Relaxed structures: Pm-3m K3AuO(110) on P3221 SiO2(10-10)

2 cells of K3AuO(110) on 3 of SiO2(10-10), with [001] along [0001]; the film is strained by +3.8% and −0.3% in the plane and −0.6% along its normal. The learned potential PET-MAD placed the film on the substrate, for up to three pairs of terminations. DFT then relaxed up to 6 Å on each side of the interface, with the rest of the substrate held and the rest of the film rigid, and the same atoms of each slab alone.

The interface (12 Au, 36 K, 102 O and 45 Si atoms), relaxed in r2SCAN+rVV10:
195
Lattice="0 5.3827 0 -14.622 0 0 0 0 57.6" pbc="T T F"
O -13.638 3.945 6.922
O -8.764 3.945 6.922
O -3.89 3.945 6.922
O -11.87 0.761 7.16
O -6.996 0.761 7.16
O -2.122 0.761 7.16
Si -13.154 5.165 7.711
Si -8.28 5.165 7.711
Si -3.406 5.165 7.711
Si -10.784 1.584 7.929
Si -5.91 1.584 7.929
Si -1.036 1.584 7.929
O -14.216 1.032 8.017
O -9.342 1.032 8.017
O -4.468 1.032 8.017
O -11.064 2.802 8.873
O -6.19 2.802 8.873
O -1.316 2.802 8.873
O -12.652 4.863 9.275
O -7.778 4.863 9.275
O -2.904 4.863 9.275
Si -11.986 3.586 9.97
Si -7.112 3.586 9.97
Si -2.238 3.586 9.97
O -12.996 2.469 10.546
O -8.122 2.469 10.546
O -3.248 2.469 10.546
O -11.05 4.16 11.157
O -6.176 4.16 11.157
O -1.302 4.16 11.157
O -10.09 1.18 11.68
O -5.216 1.18 11.68
O -0.342 1.18 11.68
Si -13.493 1.802 11.925
Si -8.619 1.802 11.925
Si -3.745 1.802 11.925
Si -11.053 0 12.226
Si -6.179 0 12.226
Si -1.305 0 12.226
O -12.53 0.604 12.452
O -7.656 0.604 12.452
O -2.782 0.604 12.452
O -13.515 2.984 13.02
O -8.641 2.984 13.02
O -3.767 2.984 13.02
O -10.51 4.779 13.618
O -5.636 4.779 13.618
O -0.762 4.779 13.618
Si -14.449 3.588 14.186
Si -9.575 3.588 14.186
Si -4.701 3.588 14.186
O -10.51 2.398 14.755
O -5.636 2.398 14.755
O -0.762 2.398 14.755
O -13.515 4.193 15.353
O -8.641 4.193 15.353
O -3.767 4.193 15.353
O -12.53 1.19 15.921
O -7.656 1.19 15.921
O -2.782 1.19 15.921
Si -11.053 1.794 16.147
Si -6.179 1.794 16.147
Si -1.305 1.794 16.147
Si -13.49 0 16.447
Si -8.616 0 16.447
Si -3.742 0 16.447
O -10.093 0.604 16.673
O -5.219 0.604 16.673
O -0.345 0.604 16.673
O -11.078 2.984 17.241
O -6.204 2.984 17.241
O -1.33 2.984 17.241
O -12.947 4.779 17.839
O -8.073 4.779 17.839
O -3.199 4.779 17.839
Si -12.012 3.588 18.407
Si -7.138 3.588 18.407
Si -2.264 3.588 18.407
O -12.947 2.398 18.976
O -8.073 2.398 18.976
O -3.199 2.398 18.976
O -11.078 4.193 19.574
O -6.204 4.193 19.574
O -1.33 4.193 19.574
O -10.093 1.19 20.142
O -5.219 1.19 20.142
O -0.345 1.19 20.142
Si -13.49 1.794 20.368
Si -8.616 1.794 20.368
Si -3.742 1.794 20.368
Si -11.053 0 20.668
Si -6.179 0 20.668
Si -1.305 0 20.668
O -12.53 0.604 20.894
O -7.656 0.604 20.894
O -2.782 0.604 20.894
O -13.515 2.984 21.462
O -8.641 2.984 21.462
O -3.767 2.984 21.462
O -10.511 4.785 22.06
O -5.629 4.78 22.056
O -0.764 4.779 22.066
Si -14.436 3.599 22.625
Si -9.58 3.586 22.627
Si -4.696 3.596 22.638
O -10.563 2.399 23.14
O -0.716 2.396 23.226
O -5.607 2.432 23.268
O -8.677 4.143 23.827
O -13.525 4.216 23.809
O -3.724 4.24 23.764
O -7.636 1.119 24.23
O -2.798 1.263 24.343
O -12.566 1.222 24.383
Si -11.041 1.783 24.543
Si -6.226 1.802 24.632
Si -1.317 1.812 24.593
Si -3.753 0.048 24.847
Si -13.503 0.027 24.903
Si -8.597 5.376 24.889
O -10.1 0.598 25.047
O -5.212 0.62 25.133
O -0.403 0.568 25.149
O -11.155 3.008 25.626
O -1.305 2.982 25.716
O -6.361 2.911 25.779
O -3.081 4.863 26.224
O -12.993 4.744 26.294
O -8.055 4.858 26.301
Si -12.414 3.275 26.583
Si -1.776 4.111 26.742
Si -7.613 3.323 26.851
O -13.088 2.213 27.426
O -1.14 4.33 28.1
O -7.21 3.367 28.36
K -6.989 0.716 29.103
K -14.312 0.907 29.297
K -8.82 3.532 30.542
K -1.751 3.79 30.732
O -8.689 0.852 30.998
O -1.437 1.129 31.096
Au -12.732 3.708 31.124
Au -5.318 3.736 31.25
K -10.857 0.955 32.308
K -3.594 1.067 32.396
K -7.051 0.982 32.85
K -14.389 1.087 32.908
O -12.354 1.039 34.537
K -12.311 3.73 34.474
K -5.034 3.733 34.528
O -5.065 1.043 34.579
Au -8.719 3.719 34.715
Au -1.4 3.752 34.72
K -14.2 1.044 36.338
K -10.544 1.044 36.338
K -6.889 1.044 36.338
K -3.233 1.044 36.338
O -8.717 1.044 38.161
O -1.406 1.044 38.161
Au -12.372 3.736 38.161
K -8.717 3.736 38.161
Au -5.061 3.736 38.161
K -1.406 3.736 38.161
K -14.2 1.044 39.983
K -10.544 1.044 39.983
K -6.889 1.044 39.983
K -3.233 1.044 39.983
O -12.372 1.044 41.806
O -5.061 1.044 41.806
K -12.372 3.736 41.806
Au -8.717 3.736 41.806
K -5.061 3.736 41.806
Au -1.406 3.736 41.806
K -14.2 1.044 43.629
K -10.544 1.044 43.629
K -6.889 1.044 43.629
K -3.233 1.044 43.629
O -8.717 1.044 45.452
O -1.406 1.044 45.452
Au -12.372 3.736 45.452
K -8.717 3.736 45.452
Au -5.061 3.736 45.452
K -1.406 3.736 45.452
K -10.751 1.042 47.038
K -3.44 1.042 47.038
K -14.39 1.048 47.494
K -7.079 1.048 47.494
Au -8.992 3.745 48.881
Au -1.681 3.745 48.881
O -12.309 1.043 49.083
O -4.998 1.043 49.083
K -12.688 3.74 49.087
K -5.377 3.74 49.087
K -10.325 1.046 50.469
K -3.014 1.046 50.469

The strained slab of Pm-3m K3AuO(110) alone (12 Au, 36 K and 12 O atoms), relaxed in r2SCAN+rVV10:
60
Lattice="0 5.3827 0 -14.622 0 0 0 0 34.56" pbc="T T F"
K -9.251 4.825 6.833
K -1.937 4.826 6.835
K -11.635 2.13 8.163
K -4.322 2.132 8.162
O -11.238 4.821 8.185
O -3.926 4.823 8.185
Au -7.972 2.133 8.402
Au -0.659 2.133 8.403
K -13.369 4.824 9.722
K -6.058 4.824 9.72
K -9.752 4.814 10.258
K -2.442 4.82 10.259
K -7.65 2.126 11.832
K -0.339 2.128 11.832
O -7.657 4.818 11.782
O -0.347 4.819 11.783
Au -11.384 2.125 11.859
Au -4.074 2.128 11.86
K -13.15 4.816 13.624
K -9.495 4.816 13.624
K -5.84 4.816 13.624
K -2.184 4.816 13.624
K -11.323 2.125 15.447
Au -7.667 2.125 15.447
K -4.012 2.125 15.447
Au -0.356 2.125 15.447
O -11.323 4.816 15.447
O -4.012 4.816 15.447
K -13.15 4.816 17.27
K -9.495 4.816 17.27
K -5.84 4.816 17.27
K -2.184 4.816 17.27
Au -11.323 2.125 19.093
K -7.667 2.125 19.093
Au -4.012 2.125 19.093
K -0.356 2.125 19.093
O -7.667 4.816 19.093
O -0.356 4.816 19.093
K -13.15 4.816 20.915
K -9.495 4.816 20.915
K -5.84 4.816 20.915
K -2.184 4.816 20.915
K -11.323 2.125 22.738
Au -7.667 2.125 22.738
K -4.012 2.125 22.738
Au -0.356 2.125 22.738
O -11.323 4.816 22.738
O -4.012 4.816 22.738
K -13.357 4.814 24.324
K -6.046 4.814 24.324
K -9.685 4.82 24.78
K -2.374 4.82 24.78
Au -11.598 2.134 26.167
Au -4.287 2.134 26.167
K -7.983 2.129 26.373
K -0.672 2.129 26.373
O -7.604 4.815 26.369
O -0.293 4.815 26.369
K -12.931 4.818 27.755
K -5.62 4.818 27.755

The interface (12 Au, 36 K, 102 O and 45 Si atoms), relaxed in r2SCAN+rVV10:
195
Lattice="0 5.3827 0 -14.622 0 0 0 0 57.6" pbc="T T F"
O -10.149 4.505 6.709
O -5.275 4.505 6.709
O -0.401 4.505 6.709
Si -9.779 3.753 7.96
Si -4.905 3.753 7.96
Si -0.031 3.753 7.96
O -10.487 2.419 8.502
O -5.613 2.419 8.502
O -0.739 2.419 8.502
O -13.547 4.196 9.056
O -8.673 4.196 9.056
O -3.799 4.196 9.056
O -12.494 1.178 9.646
O -7.62 1.178 9.646
O -2.746 1.178 9.646
Si -11.027 1.794 9.892
Si -6.153 1.794 9.892
Si -1.279 1.794 9.892
Si -13.462 5.38 10.168
Si -8.588 5.38 10.168
Si -3.714 5.38 10.168
O -10.067 0.599 10.398
O -5.193 0.599 10.398
O -0.319 0.599 10.398
O -11.06 2.972 10.994
O -6.186 2.972 10.994
O -1.312 2.972 10.994
O -12.926 4.76 11.551
O -8.052 4.76 11.551
O -3.178 4.76 11.551
Si -12.003 3.579 12.154
Si -7.129 3.579 12.154
Si -2.255 3.579 12.154
O -12.946 2.396 12.719
O -8.072 2.396 12.719
O -3.198 2.396 12.719
O -11.078 4.193 13.319
O -6.204 4.193 13.319
O -1.33 4.193 13.319
O -10.093 1.19 13.887
O -5.219 1.19 13.887
O -0.345 1.19 13.887
Si -13.49 1.794 14.113
Si -8.616 1.794 14.113
Si -3.742 1.794 14.113
Si -11.053 0 14.413
Si -6.179 0 14.413
Si -1.305 0 14.413
O -12.53 0.604 14.639
O -7.656 0.604 14.639
O -2.782 0.604 14.639
O -13.515 2.984 15.207
O -8.641 2.984 15.207
O -3.767 2.984 15.207
O -10.51 4.779 15.806
O -5.636 4.779 15.806
O -0.762 4.779 15.806
Si -14.449 3.588 16.374
Si -9.575 3.588 16.374
Si -4.701 3.588 16.374
O -10.51 2.398 16.942
O -5.636 2.398 16.942
O -0.762 2.398 16.942
O -13.515 4.193 17.54
O -8.641 4.193 17.54
O -3.767 4.193 17.54
O -12.53 1.19 18.108
O -7.656 1.19 18.108
O -2.782 1.19 18.108
Si -11.053 1.794 18.334
Si -6.179 1.794 18.334
Si -1.305 1.794 18.334
Si -13.49 0 18.634
Si -8.616 0 18.634
Si -3.742 0 18.634
O -10.093 0.604 18.86
O -5.219 0.604 18.86
O -0.345 0.604 18.86
O -11.078 2.984 19.429
O -6.204 2.984 19.429
O -1.33 2.984 19.429
O -12.947 4.779 20.026
O -8.073 4.779 20.026
O -3.199 4.779 20.026
Si -12.012 3.588 20.595
Si -7.138 3.588 20.595
Si -2.264 3.588 20.595
O -12.947 2.398 21.163
O -8.073 2.398 21.163
O -3.199 2.398 21.163
O -11.078 4.193 21.761
O -6.204 4.193 21.761
O -1.33 4.193 21.761
O -10.093 1.19 22.329
O -5.219 1.19 22.329
O -0.345 1.19 22.329
Si -13.49 1.794 22.555
Si -8.616 1.794 22.555
Si -3.742 1.794 22.555
Si -6.19 0.018 22.83
Si -1.308 0.003 22.849
Si -11.022 5.347 22.894
O -7.672 0.592 23.05
O -12.501 0.624 23.131
O -2.777 0.606 23.085
O -8.665 2.983 23.587
O -13.527 2.969 23.664
O -3.73 3.005 23.701
O -0.716 4.821 24.245
O -5.559 4.92 24.203
O -10.564 4.605 24.281
Si -14.419 3.639 24.819
Si -4.641 3.774 24.841
Si -9.401 3.594 24.864
O -5.7 2.636 25.307
O -8.217 4.494 25.452
O -0.655 2.542 25.586
O -9.828 2.389 25.88
O -13.311 4.285 25.859
O -3.986 4.53 26.132
Si -12.988 0.197 26.684
O -11.521 0.662 26.762
O -2.16 0.817 26.781
Si -6.016 2.245 26.833
O -6.871 0.889 26.869
Si -7.726 4.923 26.905
Si -1.002 1.901 27.056
Si -3.62 0.273 27.322
O -14.187 0.966 27.317
Si -10.112 1.485 27.262
O -4.584 1.69 27.408
O -9.123 0.151 27.549
O -6.859 3.585 27.472
O -1.166 2.83 28.285
O -10.352 2.328 28.535
O -3.54 5.099 28.788
K -0.936 5.028 29.471
K -3.556 2.641 29.618
K -9.579 4.402 29.868
K -11.866 2.095 30.69
O -11.591 4.853 31.259
Au -7.591 2.125 31.508
Au -0.92 2.257 31.722
K -6.23 4.855 32.949
K -13.419 4.817 32.956
K -9.87 4.992 33.168
K -2.364 4.955 33.261
O -7.811 4.895 34.848
K -7.816 2.208 34.867
Au -4.14 2.233 34.874
O -0.557 4.909 34.903
Au -11.491 2.219 35.003
K -0.432 2.211 34.993
K -13.313 4.9 36.717
K -9.658 4.9 36.717
K -6.002 4.9 36.717
K -2.346 4.9 36.717
K -11.485 2.209 38.54
Au -7.83 2.209 38.54
K -4.174 2.209 38.54
Au -0.519 2.209 38.54
O -11.485 4.9 38.54
O -4.174 4.9 38.54
K -13.313 4.9 40.363
K -9.658 4.9 40.363
K -6.002 4.9 40.363
K -2.346 4.9 40.363
Au -11.485 2.209 42.186
K -7.83 2.209 42.186
Au -4.174 2.209 42.186
K -0.519 2.209 42.186
O -7.83 4.9 42.186
O -0.519 4.9 42.186
K -13.313 4.9 44.008
K -9.658 4.9 44.008
K -6.002 4.9 44.008
K -2.346 4.9 44.008
K -11.485 2.209 45.831
Au -7.83 2.209 45.831
K -4.174 2.209 45.831
Au -0.519 2.209 45.831
O -11.485 4.9 45.831
O -4.174 4.9 45.831
K -13.519 4.898 47.417
K -6.208 4.898 47.417
K -9.848 4.903 47.873
K -2.537 4.903 47.873
Au -11.76 2.218 49.26
Au -4.449 2.218 49.26
K -8.146 2.213 49.466
K -0.835 2.213 49.466
O -7.767 4.899 49.462
O -0.456 4.899 49.462
K -13.093 4.902 50.848
K -5.782 4.902 50.848
